Relaxed structures from a DFT study of a vacancy of W in free-standing monolayer 2H-WSe2

They can include metastable forms and reference structures, such as a clean host or a free molecule. Learned potentials proposed many of the starting structures, and made any amorphous part.

A slab (Se72W35, charge -1, net moment 5 μB), relaxed in r2SCAN+rVV10:
107
Lattice="19.7951 0 0 -9.8975 17.143 0 0 0 19" pbc="T T F"
Se 3.282 1.896 7.846
Se 6.596 1.902 7.835
Se 9.898 1.905 7.834
Se 13.199 1.902 7.838
Se 16.511 1.896 7.85
Se -1.646 4.789 7.817
Se 1.643 4.79 7.815
Se 4.945 4.763 7.834
Se 8.247 4.762 7.835
Se 11.549 4.762 7.837
Se 14.85 4.762 7.838
Se -3.3 7.625 7.834
Se -0.001 7.631 7.835
Se 3.298 7.625 7.832
Se 6.598 7.621 7.833
Se 9.898 7.622 7.836
Se 13.197 7.621 7.835
Se -4.945 10.475 7.833
Se -1.648 10.478 7.832
Se 1.647 10.478 7.832
Se 4.944 10.475 7.833
Se 8.246 10.482 7.837
Se 11.548 10.482 7.837
Se -6.574 13.325 7.817
Se -3.29 13.328 7.835
Se 0 13.331 7.832
Se 3.289 13.329 7.837
Se 6.572 13.326 7.819
Se 9.897 13.354 7.848
Se -4.928 16.173 7.815
Se -1.645 16.188 7.833
Se 1.645 16.188 7.835
Se 4.927 16.173 7.819
Se -0.001 1.874 7.921
Se -8.276 16.206 7.92
Se 8.276 16.208 7.924
W 9.897 0 9.499
W -1.658 2.921 9.5
W 1.658 2.921 9.499
W 4.946 2.857 9.497
W 8.248 2.856 9.498
W 11.547 2.855 9.5
W 14.849 2.856 9.501
W -3.294 5.725 9.5
W -0.001 5.727 9.499
W 3.294 5.725 9.497
W 6.596 5.716 9.497
W 9.898 5.716 9.498
W 13.199 5.717 9.5
W -4.948 8.573 9.499
W -1.651 8.58 9.499
W 1.65 8.579 9.498
W 4.947 8.573 9.498
W 8.246 8.574 9.499
W 11.549 8.574 9.499
W -6.588 11.43 9.499
W -3.294 11.424 9.499
W 0 11.429 9.499
W 3.293 11.424 9.5
W 6.587 11.429 9.5
W 9.897 11.434 9.5
W -8.198 14.249 9.5
W 8.198 14.248 9.502
W -4.939 14.281 9.498
W -1.643 14.284 9.499
W 1.642 14.284 9.5
W 4.937 14.281 9.501
W -6.54 17.119 9.499
W -3.294 17.134 9.498
W 3.293 17.134 9.501
W 6.539 17.12 9.502
Se 0.001 1.874 11.079
Se 3.283 1.897 11.149
Se -8.276 16.209 11.077
Se 8.274 16.207 11.081
Se 6.596 1.903 11.16
Se 9.896 1.905 11.164
Se 13.198 1.903 11.164
Se 16.512 1.896 11.153
Se -1.644 4.79 11.183
Se 1.645 4.79 11.181
Se 4.945 4.763 11.16
Se 8.246 4.762 11.16
Se 11.548 4.763 11.162
Se 14.849 4.763 11.163
Se -3.299 7.626 11.165
Se 0 7.631 11.163
Se 3.299 7.625 11.164
Se 6.597 7.62 11.162
Se 9.897 7.622 11.162
Se 13.196 7.621 11.164
Se -4.944 10.475 11.165
Se -1.648 10.478 11.166
Se 1.646 10.478 11.166
Se 4.943 10.473 11.165
Se 8.246 10.48 11.162
Se 11.548 10.481 11.162
Se -6.572 13.326 11.182
Se -3.29 13.329 11.162
Se -0.001 13.331 11.167
Se 3.289 13.328 11.164
Se 6.572 13.324 11.183
Se 9.897 13.353 11.153
Se -4.928 16.174 11.181
Se -1.646 16.188 11.164
Se 1.644 16.188 11.166
Se 4.927 16.174 11.185

A slab (Se72W35, charge -1, net moment 1 μB), relaxed in HSE06:
107
Lattice="19.7233 0 0 -9.8616 17.0809 0 0 0 19" pbc="T T F"
Se 8.088 16.03 7.667
Se 9.848 1.896 7.826
Se 13.145 1.895 7.793
Se 16.48 1.881 7.784
Se -0.019 2.004 7.82
Se 4.923 4.718 7.845
Se 8.211 4.736 7.835
Se 11.502 4.744 7.82
Se -1.65 4.843 7.785
Se 1.651 4.783 7.822
Se 14.797 4.75 7.803
Se -3.294 7.62 7.818
Se 0.002 7.626 7.816
Se 3.292 7.603 7.823
Se 6.576 7.582 7.83
Se 9.863 7.588 7.83
Se 13.147 7.595 7.827
Se -4.929 10.445 7.836
Se 1.637 10.444 7.818
Se 4.924 10.427 7.814
Se 8.226 10.435 7.829
Se 11.511 10.441 7.841
Se -1.648 10.452 7.827
Se 6.545 13.241 7.791
Se -0.014 13.284 7.824
Se 3.262 13.267 7.801
Se 9.899 13.305 7.847
Se -1.653 16.127 7.842
Se 1.617 16.124 7.809
Se 4.863 16.098 7.758
Se 3.222 1.844 7.929
Se 6.55 1.887 7.855
Se -6.564 13.291 7.881
Se -3.291 13.286 7.851
Se -4.926 16.118 7.88
Se -8.315 16.194 8.08
W 14.808 2.833 9.439
W -1.605 2.944 9.406
W 4.905 14.222 9.445
W 8.188 14.212 9.428
W 6.551 16.983 9.388
W 4.917 2.832 9.527
W 8.212 2.84 9.499
W 11.511 2.84 9.472
W 1.608 2.943 9.539
W -3.294 5.72 9.471
W 0 5.738 9.476
W 3.295 5.72 9.49
W 6.569 5.688 9.495
W 9.862 5.689 9.487
W 13.155 5.688 9.476
W -4.932 8.545 9.49
W 4.932 8.544 9.485
W 8.218 8.536 9.489
W 11.505 8.536 9.493
W -1.645 8.557 9.484
W 1.646 8.556 9.483
W -6.561 11.368 9.511
W -3.282 11.384 9.503
W 0 11.39 9.488
W 3.282 11.383 9.477
W 6.56 11.368 9.478
W 9.863 11.39 9.497
W -4.906 14.223 9.541
W -1.638 14.228 9.503
W 1.637 14.228 9.475
W -3.27 17.076 9.522
W 0 17.077 9.487
W 3.27 17.075 9.453
W -8.189 14.215 9.574
W -6.552 16.986 9.592
Se 8.299 16.186 10.925
Se 16.508 1.851 11.032
Se 9.875 1.897 11.145
Se 13.176 1.89 11.114
Se 0.02 1.982 11.104
Se 11.515 4.735 11.136
Se 14.805 4.717 11.121
Se -1.646 4.778 11.13
Se -3.288 7.599 11.145
Se -0.001 7.618 11.146
Se 6.574 7.591 11.15
Se 13.151 7.578 11.146
Se 1.646 10.446 11.147
Se 4.925 10.44 11.146
Se 8.211 10.437 11.147
Se 3.287 13.284 11.131
Se 6.556 13.287 11.112
Se 1.652 16.129 11.134
Se 4.923 16.121 11.101
Se 3.239 1.89 11.18
Se 6.577 1.898 11.177
Se 4.923 4.749 11.162
Se 8.22 4.743 11.152
Se 1.646 4.836 11.167
Se 3.291 7.614 11.15
Se 9.861 7.584 11.15
Se -4.92 10.423 11.167
Se -1.635 10.439 11.156
Se 11.5 10.431 11.16
Se -6.54 13.239 11.201
Se -3.26 13.266 11.18
Se 0.013 13.282 11.153
Se 9.824 13.301 11.153
Se -4.862 16.103 11.222
Se -1.617 16.126 11.167
Se -8.079 16.03 11.333

A slab (Se72W35, charge -1, net moment 3 μB), relaxed in HSE06:
107
Lattice="19.7233 0 0 -9.8616 17.0809 0 0 0 19" pbc="T T F"
Se 3.285 1.912 7.848
Se 6.583 1.899 7.84
Se 9.878 1.895 7.84
Se 13.183 1.886 7.842
Se 8.232 4.74 7.839
Se 11.526 4.733 7.843
Se 14.821 4.722 7.843
Se -1.629 4.794 7.833
Se 1.66 4.805 7.83
Se 4.94 4.754 7.839
Se -3.286 7.605 7.84
Se 0.001 7.619 7.837
Se 3.291 7.61 7.834
Se 6.581 7.588 7.839
Se 9.873 7.582 7.839
Se 13.16 7.579 7.84
Se -4.936 10.443 7.839
Se -1.652 10.449 7.837
Se 1.632 10.445 7.836
Se 4.916 10.425 7.833
Se 8.215 10.425 7.838
Se 11.509 10.43 7.84
Se 6.529 13.237 7.824
Se -6.577 13.292 7.825
Se -3.298 13.291 7.841
Se -0.013 13.287 7.836
Se 3.263 13.27 7.835
Se 9.851 13.277 7.843
Se -4.939 16.13 7.825
Se -1.65 16.134 7.838
Se 1.633 16.125 7.839
Se 4.895 16.095 7.829
Se 16.531 1.845 7.885
Se 0.047 1.961 7.876
Se 8.177 16.05 7.853
Se -8.313 16.186 7.942
W 3.315 0.009 9.499
W 8.233 2.843 9.499
W 11.53 2.834 9.501
W 14.837 2.822 9.502
W -1.545 2.92 9.504
W 1.679 2.936 9.506
W 4.942 2.855 9.5
W -3.28 5.711 9.503
W 0.009 5.734 9.503
W 3.303 5.729 9.5
W 6.586 5.693 9.499
W 9.877 5.685 9.5
W 13.173 5.68 9.501
W -4.93 8.546 9.501
W 4.931 8.54 9.499
W 8.225 8.531 9.499
W 11.516 8.53 9.5
W -1.644 8.559 9.502
W 1.645 8.556 9.501
W -6.575 11.394 9.499
W -3.294 11.392 9.5
W -0.01 11.394 9.5
W 3.275 11.378 9.5
W 6.552 11.356 9.498
W 9.86 11.373 9.498
W -4.945 14.242 9.499
W -1.651 14.238 9.5
W 1.628 14.226 9.5
W 4.901 14.206 9.499
W 8.16 14.159 9.495
W 11.512 14.204 9.498
W 6.562 16.959 9.499
W -3.293 17.079 9.499
W -0.004 17.078 9.5
W 3.277 17.066 9.501
Se 16.53 1.842 11.118
Se 0.052 1.975 11.148
Se 8.191 16.058 11.126
Se -8.313 16.186 11.055
Se 3.29 1.91 11.155
Se 6.583 1.899 11.158
Se 9.877 1.895 11.16
Se 13.182 1.885 11.16
Se 8.231 4.74 11.159
Se 11.525 4.734 11.158
Se 14.82 4.722 11.161
Se -1.629 4.796 11.175
Se 1.664 4.809 11.176
Se 4.942 4.754 11.16
Se -3.287 7.607 11.163
Se 0.002 7.621 11.167
Se 3.292 7.611 11.167
Se 6.581 7.588 11.159
Se 9.872 7.583 11.159
Se 13.159 7.58 11.161
Se -4.937 10.444 11.162
Se 1.633 10.446 11.164
Se 4.917 10.426 11.165
Se 8.216 10.426 11.159
Se 11.508 10.431 11.158
Se -1.652 10.451 11.165
Se 6.532 13.239 11.171
Se -6.578 13.293 11.173
Se -3.298 13.292 11.158
Se -0.014 13.287 11.164
Se 3.264 13.27 11.164
Se 9.85 13.279 11.151
Se -4.939 16.131 11.172
Se -1.651 16.134 11.161
Se 1.632 16.124 11.162
Se 4.896 16.094 11.17

A slab (Se72W35, charge -1, net moment 1 μB), relaxed in HSE06:
107
Lattice="19.7233 0 0 -9.8616 17.0809 0 0 0 19" pbc="T T F"
Se 6.551 1.886 7.84
Se 9.861 1.891 7.839
Se 13.17 1.887 7.838
Se 0 2.066 7.823
Se 4.915 4.728 7.842
Se 8.211 4.729 7.841
Se 11.51 4.729 7.841
Se 14.806 4.73 7.841
Se -1.648 4.831 7.828
Se 1.648 4.832 7.827
Se -3.292 7.62 7.834
Se 0 7.64 7.833
Se 3.292 7.62 7.835
Se 6.57 7.576 7.839
Se 9.861 7.57 7.838
Se 13.152 7.576 7.838
Se -4.931 10.438 7.833
Se 4.931 10.438 7.833
Se 8.213 10.411 7.839
Se 11.51 10.412 7.839
Se -1.644 10.458 7.835
Se 1.645 10.458 7.835
Se 9.862 13.233 7.819
Se -6.571 13.266 7.835
Se -3.288 13.283 7.837
Se 0 13.293 7.835
Se 3.289 13.284 7.836
Se 6.573 13.267 7.833
Se -4.93 16.109 7.82
Se -1.648 16.13 7.841
Se 1.648 16.131 7.839
Se 4.934 16.111 7.82
Se 3.206 1.871 7.879
Se 16.512 1.876 7.873
Se -8.299 16.113 7.914
Se 8.306 16.116 7.913
W 4.904 2.826 9.5
W 8.207 2.83 9.5
W 11.515 2.831 9.499
W 14.817 2.827 9.498
W -1.607 2.964 9.499
W 1.597 2.968 9.501
W -3.294 5.733 9.499
W 3.294 5.732 9.5
W 6.564 5.679 9.5
W 9.861 5.675 9.499
W 13.158 5.679 9.499
W 0.001 5.759 9.5
W -4.935 8.547 9.499
W 4.935 8.548 9.499
W 8.216 8.516 9.499
W 11.506 8.516 9.499
W -1.647 8.57 9.499
W 1.647 8.57 9.499
W -3.29 11.389 9.499
W 0 11.402 9.499
W 3.291 11.39 9.499
W 6.569 11.37 9.498
W 9.861 11.355 9.499
W 13.155 11.369 9.499
W -4.927 14.229 9.5
W -1.644 14.232 9.499
W 1.645 14.233 9.498
W 4.93 14.229 9.497
W 8.241 14.162 9.497
W 11.482 14.158 9.498
W -6.585 16.979 9.5
W 6.589 16.989 9.496
W -3.3 17.072 9.5
W 0.001 17.076 9.499
W 3.3 17.073 9.498
Se 3.206 1.87 11.122
Se 16.512 1.874 11.123
Se -8.301 16.115 11.082
Se 8.31 16.119 11.076
Se 6.551 1.886 11.16
Se 9.861 1.89 11.159
Se 13.171 1.887 11.159
Se -0.001 2.069 11.181
Se 4.916 4.729 11.158
Se 8.211 4.729 11.158
Se 11.511 4.729 11.157
Se 14.806 4.729 11.156
Se -1.649 4.831 11.171
Se 1.648 4.833 11.173
Se -3.292 7.619 11.164
Se 0 7.64 11.166
Se 3.292 7.62 11.164
Se 6.57 7.576 11.16
Se 9.861 7.57 11.161
Se 13.152 7.576 11.16
Se -4.931 10.438 11.165
Se 4.931 10.439 11.165
Se 8.213 10.412 11.159
Se 11.51 10.412 11.159
Se -1.644 10.458 11.163
Se 1.645 10.458 11.163
Se 9.861 13.235 11.177
Se -6.572 13.267 11.163
Se -3.287 13.283 11.161
Se 0.001 13.293 11.163
Se 3.29 13.285 11.16
Se 6.573 13.269 11.162
Se -4.93 16.108 11.179
Se -1.647 16.13 11.158
Se 1.65 16.131 11.157
Se 4.935 16.111 11.175

A slab (Se72W35, charge -1, net moment 5 μB), relaxed in HSE06:
107
Lattice="19.7233 0 0 -9.8616 17.0809 0 0 0 19" pbc="T T F"
Se 6.573 1.895 7.841
Se 9.862 1.897 7.839
Se 13.151 1.894 7.841
Se 4.928 4.745 7.841
Se 8.217 4.744 7.84
Se 11.507 4.744 7.841
Se 14.796 4.745 7.841
Se -1.638 4.771 7.822
Se 1.638 4.771 7.821
Se -3.287 7.597 7.838
Se 0 7.602 7.84
Se 3.287 7.597 7.838
Se 6.574 7.592 7.839
Se 9.862 7.593 7.84
Se 13.149 7.592 7.839
Se -4.927 10.436 7.838
Se -1.642 10.44 7.836
Se 1.641 10.439 7.836
Se 4.926 10.436 7.838
Se 8.216 10.441 7.841
Se 11.507 10.442 7.841
Se -6.55 13.277 7.821
Se -3.279 13.28 7.839
Se 0 13.282 7.836
Se 3.278 13.279 7.839
Se 6.549 13.277 7.821
Se -4.911 16.115 7.821
Se -1.639 16.129 7.838
Se 1.639 16.129 7.838
Se 4.911 16.114 7.821
Se 0.001 1.863 7.926
Se 3.273 1.89 7.851
Se 16.45 1.89 7.851
Se 9.861 13.302 7.851
Se -8.249 16.15 7.925
Se 8.249 16.15 7.926
W 9.862 -0.001 9.5
W 4.929 2.846 9.5
W 8.219 2.845 9.5
W 11.505 2.845 9.5
W 14.795 2.846 9.5
W -1.653 2.907 9.5
W 1.654 2.908 9.5
W -3.282 5.704 9.5
W 0 5.706 9.5
W 3.282 5.704 9.5
W 6.573 5.695 9.5
W 9.862 5.694 9.5
W 13.151 5.695 9.5
W -4.93 8.542 9.5
W -1.645 8.548 9.5
W 1.645 8.547 9.5
W 4.93 8.541 9.5
W 8.216 8.542 9.5
W 11.507 8.542 9.5
W -6.564 11.388 9.5
W -3.282 11.383 9.5
W 0 11.387 9.5
W 3.282 11.382 9.5
W 6.563 11.387 9.5
W 9.861 11.39 9.5
W -8.171 14.196 9.5
W -4.921 14.228 9.5
W -1.637 14.231 9.5
W 1.637 14.231 9.5
W 4.92 14.228 9.5
W 8.17 14.195 9.5
W -6.517 17.059 9.5
W -3.281 17.071 9.5
W 3.281 17.071 9.5
W 6.517 17.059 9.5
Se 0.001 1.863 11.074
Se 3.274 1.89 11.148
Se 16.45 1.889 11.149
Se 9.861 13.302 11.149
Se 8.248 16.15 11.075
Se -8.249 16.151 11.074
Se 6.573 1.895 11.159
Se 9.862 1.897 11.161
Se 13.15 1.894 11.159
Se 4.928 4.745 11.159
Se 8.217 4.744 11.159
Se 11.507 4.744 11.159
Se 14.796 4.745 11.159
Se -1.638 4.771 11.179
Se 1.639 4.771 11.179
Se -3.287 7.597 11.162
Se 0 7.602 11.161
Se 3.287 7.597 11.162
Se 6.574 7.592 11.161
Se 9.862 7.593 11.159
Se 13.149 7.592 11.161
Se -4.927 10.436 11.162
Se -1.642 10.44 11.163
Se 1.641 10.439 11.164
Se 4.926 10.435 11.162
Se 8.216 10.441 11.159
Se 11.507 10.442 11.159
Se -6.55 13.277 11.179
Se -3.278 13.28 11.16
Se 0 13.282 11.163
Se 3.278 13.279 11.16
Se 6.549 13.277 11.178
Se -4.911 16.114 11.178
Se -1.639 16.129 11.162
Se 1.639 16.129 11.162
Se 4.911 16.114 11.179

A slab (Se72W35, charge -1, net moment 1 μB), relaxed in HSE06:
107
Lattice="19.7233 0 0 -9.8616 17.0809 0 0 0 19" pbc="T T F"
Se -6.52 13.243 7.74
Se 6.523 13.243 7.739
Se 9.864 13.273 7.71
Se -8.108 16.064 7.682
Se 8.109 16.063 7.675
Se 6.555 1.9 7.799
Se 9.862 1.9 7.794
Se 13.17 1.901 7.798
Se 4.912 4.729 7.815
Se 8.212 4.738 7.798
Se 11.513 4.738 7.797
Se 14.813 4.73 7.815
Se -1.631 4.776 7.846
Se 1.632 4.774 7.847
Se -3.281 7.594 7.805
Se 0.001 7.599 7.818
Se 3.283 7.594 7.805
Se 6.568 7.576 7.791
Se 9.863 7.578 7.782
Se 13.158 7.577 7.791
Se -4.913 10.421 7.776
Se -1.636 10.432 7.792
Se 1.638 10.432 7.792
Se 4.916 10.421 7.775
Se 8.209 10.42 7.761
Se 11.517 10.42 7.762
Se -3.263 13.271 7.773
Se 0.001 13.278 7.783
Se 3.266 13.271 7.772
Se -4.888 16.12 7.762
Se -1.633 16.129 7.785
Se 1.635 16.129 7.784
Se 4.89 16.121 7.76
Se 3.204 1.887 7.868
Se 16.52 1.888 7.865
Se 0 1.832 8.047
W -8.186 14.211 9.346
W 8.19 14.212 9.343
W 8.219 8.535 9.438
W 11.507 8.535 9.438
W -6.559 11.368 9.425
W -3.281 11.382 9.445
W 3.284 11.383 9.444
W 6.562 11.369 9.425
W 9.863 11.387 9.4
W -4.905 14.223 9.421
W -1.636 14.227 9.445
W 1.639 14.227 9.444
W 4.907 14.223 9.42
W -6.547 16.987 9.439
W 6.55 16.989 9.436
W -3.269 17.076 9.448
W 0.001 17.077 9.45
W 3.271 17.076 9.447
W 4.916 2.831 9.477
W 8.213 2.84 9.457
W 11.512 2.84 9.456
W 14.809 2.832 9.475
W -3.292 5.719 9.484
W 0.001 5.735 9.512
W 3.294 5.719 9.484
W 6.569 5.687 9.461
W 9.863 5.688 9.452
W 13.156 5.687 9.461
W -4.93 8.543 9.454
W 4.932 8.543 9.454
W -1.644 8.555 9.47
W 1.646 8.555 9.47
W 0.001 11.39 9.453
W -1.602 2.935 9.555
W 1.603 2.935 9.558
Se -8.269 16.168 10.944
Se 8.277 16.173 10.937
Se 9.862 13.324 11.014
Se 3.254 1.847 11.122
Se 16.471 1.847 11.119
Se 6.573 1.885 11.122
Se 9.863 1.893 11.114
Se 13.153 1.885 11.121
Se 4.934 4.736 11.133
Se 8.22 4.74 11.115
Se 11.505 4.74 11.115
Se 14.792 4.736 11.132
Se -3.298 7.621 11.134
Se 0.001 7.64 11.149
Se 3.301 7.621 11.134
Se 6.583 7.595 11.111
Se 9.863 7.594 11.103
Se 13.142 7.595 11.111
Se -4.934 10.445 11.107
Se 4.936 10.445 11.106
Se 8.228 10.45 11.081
Se 11.497 10.449 11.081
Se -1.645 10.456 11.121
Se 1.648 10.456 11.12
Se -6.58 13.287 11.063
Se -3.284 13.28 11.102
Se 0.002 13.286 11.112
Se 3.288 13.28 11.101
Se 6.584 13.289 11.061
Se -4.895 16.1 11.106
Se -1.635 16.123 11.111
Se 1.638 16.123 11.11
Se 4.899 16.101 11.103
Se -1.661 4.834 11.187
Se 1.663 4.835 11.188
Se 0.001 2.131 11.325

A slab (Se72W35, charge -2), relaxed in r2SCAN+rVV10:
107
Lattice="19.7951 0 0 -9.8975 17.143 0 0 0 19" pbc="T T F"
Se 8.162 16.109 7.701
Se 9.887 1.898 7.837
Se 13.202 1.897 7.81
Se 16.559 1.881 7.823
Se -0.013 2.043 7.828
Se 8.239 4.748 7.844
Se 1.655 4.815 7.837
Se 11.547 4.754 7.832
Se 14.857 4.756 7.822
Se -1.654 4.853 7.812
Se -3.305 7.646 7.829
Se 3.303 7.634 7.833
Se 6.596 7.604 7.838
Se 9.898 7.608 7.835
Se 13.198 7.615 7.835
Se 0.001 7.655 7.829
Se -4.947 10.481 7.836
Se -1.653 10.489 7.835
Se 1.645 10.483 7.828
Se 4.944 10.468 7.82
Se 8.251 10.464 7.833
Se 11.554 10.469 7.842
Se -0.01 13.332 7.83
Se 3.282 13.317 7.811
Se 6.588 13.3 7.808
Se 9.929 13.322 7.82
Se -1.657 16.182 7.847
Se 1.631 16.181 7.821
Se 4.897 16.161 7.773
Se 3.221 1.852 7.928
Se 6.571 1.89 7.858
Se 4.935 4.732 7.854
Se -6.601 13.34 7.881
Se -3.303 13.331 7.85
Se -4.943 16.173 7.866
Se -8.353 16.248 8.061
W 8.27 14.253 9.441
W 6.596 17.024 9.421
W 4.929 2.834 9.532
W 8.239 2.844 9.509
W 11.556 2.844 9.489
W 14.865 2.835 9.466
W -1.61 2.957 9.451
W 1.606 2.961 9.544
W -3.307 5.746 9.491
W 3.307 5.746 9.506
W 6.589 5.703 9.507
W 9.897 5.704 9.499
W 13.206 5.703 9.491
W 0.001 5.767 9.498
W -4.949 8.578 9.5
W -1.652 8.591 9.499
W 1.652 8.591 9.499
W 4.95 8.578 9.498
W 8.248 8.559 9.497
W 11.547 8.559 9.5
W -6.583 11.408 9.512
W -3.297 11.424 9.509
W 0 11.434 9.499
W 3.298 11.425 9.489
W 6.583 11.408 9.486
W 9.897 11.424 9.499
W -4.924 14.279 9.537
W -1.645 14.275 9.51
W 1.646 14.276 9.488
W 4.926 14.279 9.46
W -3.287 17.133 9.525
W 0.001 17.134 9.499
W 3.288 17.133 9.472
W 11.524 14.251 9.558
W -6.592 17.019 9.576
Se 8.356 16.248 10.938
Se 13.224 1.891 11.139
Se 16.572 1.854 11.071
Se 14.86 4.732 11.144
Se 3.304 13.331 11.147
Se 6.601 13.34 11.118
Se 4.945 16.175 11.13
Se 3.233 1.879 11.171
Se 6.592 1.897 11.187
Se 9.908 1.898 11.161
Se 0.015 2.039 11.163
Se 11.556 4.748 11.154
Se -1.655 4.812 11.158
Se 4.938 4.755 11.175
Se 8.247 4.754 11.166
Se 1.654 4.854 11.186
Se -3.303 7.634 11.164
Se 3.305 7.646 11.169
Se 6.597 7.614 11.163
Se 9.897 7.608 11.163
Se 13.2 7.604 11.159
Se -0.001 7.655 11.168
Se -4.943 10.467 11.178
Se -1.644 10.483 11.169
Se 1.653 10.489 11.163
Se 4.947 10.482 11.162
Se 8.241 10.469 11.156
Se 11.544 10.464 11.165
Se -6.587 13.3 11.19
Se -3.281 13.316 11.186
Se 0.011 13.332 11.167
Se 9.866 13.321 11.179
Se -4.894 16.16 11.225
Se -1.63 16.18 11.176
Se 1.659 16.183 11.151
Se -8.157 16.107 11.299

A slab (Se72W35, charge -2), relaxed in r2SCAN+rVV10:
107
Lattice="19.7951 0 0 -9.8975 17.143 0 0 0 19" pbc="T T F"
Se 8.173 16.139 7.724
Se 13.186 1.903 7.839
Se 16.51 1.913 7.822
Se 1.651 4.829 7.845
Se 4.942 10.47 7.846
Se 3.288 13.324 7.836
Se 6.582 13.305 7.822
Se 1.639 16.183 7.843
Se 4.915 16.181 7.814
Se 6.562 1.891 7.877
Se 9.881 1.9 7.861
Se -0.006 1.991 7.884
Se 4.925 4.732 7.874
Se -1.653 4.81 7.859
Se 8.231 4.75 7.869
Se 11.538 4.76 7.857
Se 14.844 4.764 7.852
Se -3.302 7.634 7.853
Se -0.003 7.648 7.856
Se 3.3 7.634 7.862
Se 6.591 7.606 7.863
Se 9.893 7.613 7.861
Se 13.193 7.618 7.861
Se -4.94 10.47 7.86
Se -1.646 10.48 7.86
Se 1.648 10.481 7.853
Se 8.247 10.468 7.851
Se 11.548 10.476 7.865
Se -6.57 13.318 7.888
Se -3.282 13.317 7.867
Se 0.002 13.328 7.855
Se 9.923 13.345 7.85
Se -4.901 16.154 7.865
Se -1.64 16.18 7.866
Se 3.195 1.835 7.959
Se -8.233 16.176 7.98
W 6.608 17.113 9.442
W 4.915 2.835 9.546
W 8.23 2.843 9.53
W 14.847 2.842 9.498
W 11.542 2.852 9.515
W 18.115 2.894 9.498
W 1.538 2.981 9.547
W -3.31 5.742 9.519
W 3.3 5.741 9.533
W 6.58 5.702 9.53
W 9.889 5.708 9.524
W 13.192 5.709 9.519
W 0.01 5.761 9.527
W -4.947 8.571 9.526
W -1.653 8.584 9.526
W 1.648 8.59 9.526
W 4.948 8.58 9.523
W 8.243 8.566 9.521
W 11.542 8.567 9.525
W -6.578 11.404 9.532
W -3.289 11.417 9.532
W 0.006 11.43 9.524
W 3.298 11.431 9.514
W 6.587 11.413 9.508
W 9.886 11.434 9.517
W -4.902 14.27 9.548
W -1.634 14.272 9.531
W 1.653 14.281 9.513
W 4.938 14.277 9.484
W 8.23 14.302 9.457
W -3.276 17.127 9.54
W 0.009 17.134 9.522
W 3.283 17.138 9.5
W 11.563 14.239 9.551
W -6.549 16.981 9.575
Se 8.386 16.269 10.945
Se 16.516 1.875 11.144
Se 6.602 13.343 11.146
Se 4.965 16.192 11.138
Se 3.2 1.854 11.156
Se 6.577 1.895 11.201
Se 9.896 1.899 11.185
Se 13.202 1.895 11.169
Se 0.002 2.006 11.191
Se 4.928 4.747 11.198
Se 14.847 4.745 11.172
Se -1.659 4.787 11.174
Se 1.649 4.848 11.222
Se 8.238 4.754 11.188
Se 11.544 4.754 11.182
Se -3.302 7.625 11.193
Se -0.005 7.649 11.196
Se 3.303 7.644 11.192
Se 6.593 7.615 11.187
Se 9.891 7.614 11.186
Se 13.193 7.611 11.185
Se -4.939 10.462 11.2
Se -1.639 10.477 11.195
Se 1.657 10.488 11.19
Se 4.948 10.486 11.184
Se 8.24 10.478 11.18
Se 11.537 10.476 11.185
Se -6.569 13.298 11.202
Se -3.268 13.309 11.207
Se 0.019 13.33 11.191
Se 3.311 13.339 11.172
Se 9.874 13.355 11.175
Se -4.865 16.146 11.242
Se -1.621 16.179 11.196
Se 1.663 16.184 11.181
Se -8.12 16.109 11.276

A slab (Se72W35, charge -2, net moment 2 μB), relaxed in r2SCAN+rVV10:
107
Lattice="19.7951 0 0 -9.8975 17.143 0 0 0 19" pbc="T T F"
Se 8.093 16.098 7.676
Se 9.892 1.905 7.843
Se 13.21 1.906 7.832
Se 8.24 4.756 7.848
Se 11.551 4.758 7.841
Se 14.862 4.754 7.844
Se -3.295 7.626 7.844
Se 3.292 7.617 7.848
Se 6.592 7.607 7.841
Se 9.898 7.613 7.835
Se 13.201 7.613 7.838
Se -4.937 10.467 7.832
Se -1.649 10.473 7.838
Se 1.637 10.468 7.834
Se 4.927 10.455 7.82
Se 8.245 10.471 7.816
Se 11.553 10.475 7.824
Se -6.553 13.306 7.824
Se -3.287 13.326 7.838
Se -0.01 13.326 7.831
Se 3.264 13.313 7.811
Se 6.537 13.28 7.775
Se 9.915 13.363 7.809
Se -1.65 16.187 7.84
Se 1.627 16.184 7.825
Se 4.88 16.167 7.785
Se 3.239 1.885 7.925
Se 6.577 1.905 7.862
Se 16.571 1.895 7.871
Se 4.933 4.747 7.867
Se -1.638 4.796 7.868
Se 1.644 4.777 7.885
Se 0 7.625 7.856
Se -8.212 16.161 7.869
Se -4.93 16.184 7.852
Se 0.001 1.835 8.062
W 8.172 14.27 9.406
W 6.558 17.052 9.437
W 11.554 2.85 9.5
W 14.865 2.844 9.5
W 4.936 2.851 9.541
W 8.245 2.852 9.513
W -3.305 5.738 9.517
W 3.303 5.741 9.532
W 6.594 5.711 9.515
W 9.898 5.712 9.503
W 13.204 5.709 9.503
W -0.001 5.75 9.546
W -4.947 8.573 9.504
W -1.651 8.583 9.514
W 1.648 8.582 9.514
W 4.943 8.572 9.503
W 8.247 8.574 9.492
W 11.548 8.573 9.494
W -6.582 11.412 9.494
W -3.292 11.423 9.504
W -0.003 11.428 9.503
W 3.287 11.421 9.49
W 6.575 11.408 9.475
W 9.895 11.44 9.47
W -8.184 14.282 9.471
W -4.925 14.269 9.507
W -1.643 14.28 9.505
W 1.637 14.277 9.491
W 4.915 14.266 9.457
W -6.564 17.086 9.549
W -3.278 17.134 9.517
W -0.002 17.137 9.502
W 3.274 17.133 9.485
W -1.594 2.934 9.562
W 1.623 2.927 9.602
Se 8.313 16.224 10.935
Se 16.54 1.841 11.128
Se 8.249 10.494 11.141
Se 11.534 10.49 11.149
Se 3.292 13.327 11.148
Se 6.578 13.327 11.121
Se 9.879 13.391 11.089
Se 4.924 16.161 11.134
Se 3.28 1.876 11.204
Se 6.602 1.898 11.186
Se 9.905 1.901 11.168
Se 13.211 1.891 11.157
Se 14.851 4.745 11.169
Se -1.666 4.828 11.216
Se 1.661 4.84 11.231
Se 4.95 4.766 11.192
Se 8.252 4.762 11.172
Se 11.551 4.757 11.163
Se -3.307 7.637 11.179
Se 3.305 7.645 11.185
Se 6.603 7.627 11.165
Se 9.897 7.625 11.158
Se 13.192 7.618 11.163
Se -0.002 7.656 11.193
Se -4.947 10.473 11.168
Se -1.649 10.484 11.175
Se 1.649 10.488 11.17
Se 4.943 10.48 11.158
Se -6.583 13.314 11.164
Se -3.286 13.322 11.173
Se 0.003 13.33 11.168
Se -8.194 16.164 11.164
Se -4.9 16.161 11.192
Se -1.634 16.181 11.176
Se 1.646 16.181 11.16
Se -0.001 2.079 11.324
